Relaxed structures: Hf3Si2 on InAs(110)

The contact is strained to fit the semiconductor's face, in one or more orientations, and the learned potential PET-MAD chose the terminations. DFT then relaxed each cell, with the semiconductor's middle held.

A periodic cell with two interfaces (As37Hf34In35Si16), relaxed in r2SCAN:
122
Lattice="4.319 6.1079 0 -8.6379 6.1079 0 -2.1435 -0.0618 36.9184" pbc="T T T"
As -2.159 1.527 1.08
In -8.638 6.108 1.08
In -4.319 6.108 1.08
In 0 6.108 1.08
As -6.478 7.635 1.08
As -2.16 7.635 1.08
In -2.159 3.054 3.239
As -4.319 4.581 3.239
As 0 4.581 3.239
In -6.478 9.162 3.239
In -2.159 9.162 3.239
As -4.319 10.689 3.239
As -2.159 1.527 5.399
In -8.638 6.108 5.399
In -4.319 6.108 5.399
In 0 6.108 5.399
As -6.478 7.635 5.399
As -2.16 7.635 5.399
In -2.109 9.314 7.447
As -4.168 4.572 7.48
As -4.342 10.705 7.479
In -6.566 9.163 7.607
As -0.161 4.471 7.671
In -2.241 2.724 7.769
In -3.533 6.285 9.371
In -7.91 5.818 9.657
As -5.744 7.827 9.803
As -2.001 8.505 10.031
In -0.456 4.979 10.342
In 1.333 7.675 10.384
As -0.299 2.171 10.697
As 2.351 4.912 10.805
As -3.517 4.434 11.591
Hf -3.956 9.301 11.601
Hf -5.758 5.996 11.774
Hf -2.342 6.514 12.172
Hf -6.948 8.972 12.326
Hf -8.981 6.177 12.416
Hf -0.79 8.86 12.35
Hf -1.581 3.043 13.036
Hf 0.689 6.047 13.032
Si -4.703 7.628 13.536
Si -6.978 4.491 13.557
Si -1.526 5.364 14.645
Si -1.55 0.76 14.695
Si -3.721 2.24 14.687
Si 0.616 3.776 14.654
Hf -4.335 5.014 14.661
Hf -7.284 7.098 14.744
Hf -2.232 8.087 14.836
Hf -5.174 10.175 14.777
Si -6.922 4.557 15.98
Si -4.772 7.589 15.967
Hf -1.568 3.06 16.311
Hf 0.62 6.069 16.329
Hf -4.759 3.045 17.141
Hf -9.084 6.095 17.112
Hf -2.626 6.068 17.119
Hf -6.953 9.116 17.101
Hf -5.823 6.06 17.935
Hf -3.66 9.109 17.923
Si -2.626 1.512 18.279
Si -0.475 4.559 18.283
Hf -0.072 1.985 19.475
Hf 2.09 5.037 19.462
Si -7.979 5.294 19.527
Si -5.829 8.357 19.504
Si -5.824 3.767 19.641
Hf -2.999 4.049 19.58
Si -3.673 6.826 19.614
Hf -0.84 7.116 19.56
Si -2.609 1.465 20.716
Si -0.456 4.552 20.715
Hf -5.877 6.123 21.219
Hf -3.74 9.154 21.227
Hf -6.947 9.216 21.747
Hf -9.187 6.073 21.759
Hf -4.703 2.969 22.05
Hf -2.542 6.059 21.992
Hf -1.406 2.903 22.613
Hf 0.703 5.996 22.66
As -7.514 7.232 23.317
As -4.529 5.164 23.53
As -2.403 8.26 23.534
As -5.31 10.324 23.541
Hf -4.94 7.697 24.088
Hf -7.043 4.71 24.205
As -3.192 1.889 24.495
In 0.794 3.681 24.769
In -1.632 5.468 24.773
In -9.882 6.364 25.588
In -7.052 7.052 26.226
In -4.175 2.913 26.895
As -6.499 4.239 26.949
In -4.389 8.704 26.896
As -2.169 4.66 27.237
As -6.325 10.63 27.431
In 0.007 3.203 27.529
In -6.369 5.871 29.238
As -4.331 7.572 29.338
As 0.058 7.667 29.268
In -2.124 6.169 29.424
As -8.532 7.511 29.437
In 2.181 6.134 29.459
In -4.303 2.992 31.52
In 0.016 2.992 31.52
As -6.462 4.519 31.52
As -2.143 4.519 31.52
In -4.303 9.1 31.52
As -6.462 10.627 31.52
In -6.462 6.046 33.679
In -2.143 6.046 33.679
In 2.176 6.046 33.679
As -8.622 7.573 33.679
As -4.303 7.573 33.679
As 0.016 7.573 33.679
In -4.303 2.992 35.839
In 0.016 2.992 35.839
As -6.462 4.519 35.839
As -2.143 4.519 35.839
In -4.303 9.1 35.839
As -6.462 10.627 35.839

A periodic cell with two interfaces (As54Hf48In52Si24), relaxed in r2SCAN:
178
Lattice="8.6379 6.1079 0 -8.6379 6.1079 0 -0.2719 -5.5362 40.5673" pbc="T T T"
In 0 0 1.08
As -2.159 1.527 1.08
As 2.16 1.527 1.08
In -4.319 6.108 1.08
In 0 6.108 1.08
In 4.319 6.108 1.08
As -2.159 7.635 1.08
As 2.16 7.635 1.08
In -2.159 3.054 3.239
In 2.159 3.054 3.239
As -4.319 4.581 3.239
As 0 4.581 3.239
As 4.319 4.581 3.239
In -2.159 9.162 3.239
In 2.16 9.162 3.239
As 0 10.689 3.239
In 0 0 5.399
As -2.16 1.527 5.399
As 2.16 1.527 5.399
In -4.319 6.108 5.399
In 0 6.108 5.399
In 4.319 6.108 5.399
As -2.159 7.635 5.399
As 2.16 7.635 5.399
In 2.159 3.091 7.532
As 4.335 4.591 7.544
As -0.018 10.682 7.544
In -2.173 3.033 7.583
As -4.332 4.577 7.556
As -0.022 4.569 7.562
In -2.165 9.139 7.562
In 2.142 9.168 7.555
In 0.041 0.06 9.63
As 2.144 1.603 9.712
In -4.381 6.156 9.674
In 4.311 6.152 9.673
As -2.149 7.558 9.694
As 2.087 7.566 9.682
As -2.146 1.542 9.797
In -0.019 5.979 9.796
In 6.511 3.156 11.674
As -4.398 4.461 11.688
As 4.229 4.491 11.694
As -0.002 -1.369 11.825
In 2.056 9.086 11.805
In 2.002 3.022 11.948
In -2.062 3.227 11.863
As 0.029 4.78 12.148
As 1.603 1.377 14.112
In -4.608 5.256 14.138
In 4.18 5.535 14.068
As -1.563 9.033 14.275
Hf -7.8 4.678 14.38
As 2.08 8.298 14.541
In -1.621 0.132 14.574
As -2.201 2.723 14.571
In -0.097 5.364 15.052
Hf 2.712 3.368 15.64
Hf -2.952 7.333 15.71
Hf -0.063 2.251 16.286
Hf 5.701 4.246 16.314
Hf 2.588 6.413 16.35
Hf -0.059 8.355 16.338
Hf 2.719 0.338 16.395
Hf -2.893 4.389 16.434
Hf -3.015 1.314 17.044
Hf -5.926 3.413 16.975
Hf -0.085 -0.775 17.201
Si 4.188 2.335 17.585
Si 1.178 4.388 17.587
Si -1.431 6.328 17.628
Si -2.312 -0.729 18.806
Si -5.164 1.337 18.753
Si -0.873 1.283 18.794
Hf 1.745 1.93 18.816
Hf 6.654 2.709 18.815
Si -8.001 3.325 18.838
Si -3.755 3.319 18.783
Hf 3.714 4.749 18.789
Hf -3.969 6.013 18.813
Si 2.056 -0.746 18.858
Hf -1.139 3.932 18.892
Hf 0.889 6.774 18.907
Si 4.203 2.321 20.064
Si 1.327 4.336 20.076
Si -1.582 6.395 20.085
Hf -0.124 -0.742 20.539
Hf -3.027 1.313 20.517
Hf -5.875 3.32 20.551
Hf 2.777 0.265 21.346
Hf -0.129 2.298 21.325
Hf -3.029 4.362 21.349
Hf 5.631 4.36 21.327
Hf 2.763 6.392 21.325
Hf -0.125 8.434 21.348
Hf 5.641 1.306 22.12
Hf 2.775 3.322 22.096
Hf -0.141 5.374 22.096
Si 1.322 -1.752 22.597
Si -1.58 0.283 22.578
Si -4.446 2.316 22.592
Hf -1.109 -2.154 23.806
Hf 0.889 0.675 23.811
Si 0.601 3.34 23.802
Si 4.929 3.305 23.849
Si 2.024 5.381 23.794
Hf -3.991 -0.116 23.856
Si 3.525 1.303 23.856
Hf -6.9 1.96 23.853
Hf -2.015 2.692 23.855
Hf -4.919 4.738 23.871
Si -2.31 5.387 23.867
Si -0.874 7.411 23.852
Si -1.474 0.198 25.07
Si -4.487 2.323 25.054
Si 1.226 -1.702 25.176
Hf -0.115 5.362 25.448
Hf 2.743 3.341 25.481
Hf 5.686 1.296 25.707
Hf 2.668 0.316 26.287
Hf -0.096 2.332 26.314
Hf 5.554 4.4 26.313
Hf 2.676 6.423 26.315
Hf -2.931 4.289 26.368
Hf -0.033 8.41 26.373
Hf -2.964 1.248 26.872
Hf -5.795 3.459 27.065
Hf -0.235 -0.672 27.422
As 1.276 4.363 27.515
As 4.043 2.405 27.623
As 6.919 3.091 28.199
In -0.996 6.071 28.302
In 4.467 -0.289 28.586
As -7.144 1.697 28.61
As -1.176 1.719 28.736
As -3.72 2.874 28.827
In -4.71 0.006 28.903
In 1.638 1.362 28.923
As -0.135 -0.887 30.466
In 1.897 -2.571 30.725
In -2.278 -2.436 30.817
In 1.748 3.443 30.779
As -0.334 5.161 30.778
As 3.971 -0.875 31.096
In -2.493 3.701 31.089
As 4 4.881 31.122
In -0.221 0.441 32.871
In -4.615 0.585 33.044
As -6.758 2.101 32.971
As 6.259 2.119 32.978
In -0.26 6.646 32.974
In 4.007 0.739 33.123
As -2.393 1.987 33.054
As 1.796 2.119 33.08
In -2.431 -2.482 35.169
In 1.888 -2.482 35.169
As -4.591 -0.955 35.169
As -0.272 -0.955 35.169
As 4.047 -0.955 35.169
In -2.431 3.626 35.169
In 1.888 3.626 35.169
As -0.272 5.153 35.169
In -4.591 0.572 37.328
In -0.272 0.572 37.328
In 4.047 0.572 37.328
As -6.75 2.099 37.328
As -2.431 2.099 37.328
As 1.888 2.099 37.328
As 6.207 2.099 37.328
In -0.272 6.68 37.328
In -2.431 -2.482 39.488
In 1.888 -2.482 39.488
As -4.591 -0.955 39.488
As -0.272 -0.955 39.488
As 4.047 -0.955 39.488
In -2.431 3.626 39.488
In 1.888 3.626 39.488
As -0.272 5.153 39.488

A periodic cell with two interfaces (As50Hf45In47Si23), relaxed in r2SCAN:
165
Lattice="4.319 6.1079 0 -12.9569 6.1079 0 -3.2104 0.4581 37.3037" pbc="T T T"
As -2.16 1.527 1.08
In -12.957 6.108 1.08
In -8.638 6.108 1.08
In -4.319 6.108 1.08
In 0 6.108 1.08
As -10.797 7.635 1.08
As -6.478 7.635 1.08
As -2.16 7.635 1.08
In -6.478 3.054 3.239
In -2.16 3.054 3.239
As -8.638 4.581 3.239
As -4.319 4.581 3.239
As 0 4.581 3.239
In -10.797 9.162 3.239
In -6.478 9.162 3.239
As -8.638 10.689 3.239
As -2.16 1.527 5.399
In -12.957 6.108 5.399
In -8.638 6.108 5.399
In -4.319 6.108 5.399
In 0 6.108 5.399
As -10.797 7.635 5.399
As -6.478 7.635 5.399
As -2.16 7.635 5.399
In -6.45 3.158 7.414
As -4.261 4.597 7.505
In -10.952 9.194 7.494
As -8.735 10.611 7.489
In -2.106 3.032 7.625
As -8.729 4.546 7.554
As -0.043 4.718 7.681
In -6.591 9.055 7.66
As -10.984 7.601 9.579
As -2.031 7.788 9.578
In -8.76 6.213 9.715
In -4.326 5.973 9.843
In -8.477 11.791 9.826
As -2.15 1.791 10.014
As -6.534 7.639 10.04
In 0.226 5.856 10.152
In -3.964 9.384 10.495
Hf -4.349 3.167 10.742
In -11.785 8.888 11.744
In -7.347 9.972 11.997
In -2.053 5.065 12.151
As -6.263 4.519 12.337
As -4.082 7.298 12.591
As -9.542 11.742 12.559
As -9.548 6.938 12.834
As -4.135 1.919 12.95
Hf -1.502 2.216 13.155
Hf -8.948 4.187 13.21
Hf 0.793 5.364 13.204
Hf -6.848 7.083 13.177
Hf -4.221 4.771 14.222
Hf -9.622 9.404 14.209
Hf -11.78 6.399 14.256
Hf -2.078 7.92 14.287
Si 0.619 3.058 14.632
Si -6.9 4.745 14.764
Si 2.751 6.207 14.837
Si -4.816 7.863 14.771
Hf -1.396 4.756 15.364
Hf -6.8 9.47 15.358
Hf -3.517 1.762 15.521
Hf -8.905 6.377 15.473
Si -5.559 3.482 16.335
Si -3.39 6.51 16.279
Si -10.964 8.072 16.304
Si -8.792 11.088 16.299
Hf -0.689 1.813 16.707
Hf 1.434 4.817 16.673
Hf -6.073 6.398 16.673
Hf -3.919 9.47 16.682
Hf -3.399 4.097 17.735
Hf -10.946 5.637 17.707
Hf -1.243 7.152 17.726
Hf -8.786 8.67 17.702
Si -6.114 8.853 18.042
Si -2.889 1.182 18.108
Si -0.741 4.255 18.074
Si -8.262 5.799 18.08
Hf -4.067 7.166 18.917
Hf -11.631 8.663 18.917
Hf -9.49 11.694 18.919
Hf -6.231 4.078 18.952
Si -4.209 2.369 19.819
Si -2.054 5.464 19.775
Si -9.57 6.959 19.78
Si -7.438 10.016 19.756
Hf -1.543 2.534 20.142
Hf -9.083 4.088 20.11
Hf 0.626 5.584 20.147
Hf -6.901 7.135 20.145
Hf -11.781 6.358 21.117
Hf -9.632 9.392 21.147
Hf -4.241 4.821 21.209
Hf -2.037 7.894 21.282
Si -6.928 4.714 21.521
Si -14.476 6.248 21.535
Si -4.704 7.776 21.538
Si -12.329 9.249 21.517
Hf -1.436 4.827 22.341
Hf -6.735 9.441 22.357
Hf -3.486 1.806 22.518
Hf -8.912 6.338 22.476
Si -8.715 11.077 22.986
Si -10.934 7.979 23.075
Si -3.448 6.454 23.272
As -5.485 3.557 23.427
Hf -6.09 6.468 23.496
Hf -11.468 10.876 23.519
Hf -8.256 3.361 23.589
Hf -13.636 7.952 23.669
Hf -1.257 7.214 24.575
Hf -8.898 8.847 24.572
Hf -11.111 5.706 24.701
Hf -3.236 4.064 24.942
As -0.693 4.587 24.876
As -6.218 8.845 25.08
As -9.428 11.602 25.171
In -8.279 6.011 25.443
As -11.483 8.407 25.373
In -2.872 1.168 25.856
In -3.853 7.32 25.939
In -5.471 2.942 27.149
In -1.096 3.677 27.548
As -3.582 5.059 27.45
As -11.624 5.265 27.525
In -9.415 9.605 27.522
As -7.334 4.893 27.599
As -11.734 11.268 27.663
In -5.318 9.795 27.9
As -5.349 2.009 29.682
In -7.541 6.518 29.714
In -3.147 6.543 29.747
In -11.778 6.636 29.748
As -9.62 8.143 29.75
As -13.985 8.153 29.707
In 1.132 6.601 29.808
As -5.354 7.995 29.793
In -5.37 3.512 31.905
In -1.051 3.512 31.905
As -11.848 5.039 31.905
As -7.529 5.039 31.905
As -3.21 5.039 31.905
In -9.689 9.62 31.905
In -5.37 9.62 31.905
As -11.848 11.147 31.905
As -5.37 1.985 34.064
In -11.848 6.566 34.064
In -7.529 6.566 34.064
In -3.21 6.566 34.064
In 1.109 6.566 34.064
As -14.008 8.093 34.064
As -9.689 8.093 34.064
As -5.37 8.093 34.064
In -5.37 3.512 36.224
In -1.051 3.512 36.224
As -11.848 5.039 36.224
As -7.529 5.039 36.224
As -3.21 5.039 36.224
In -9.689 9.62 36.224
In -5.37 9.62 36.224
As -11.848 11.147 36.224
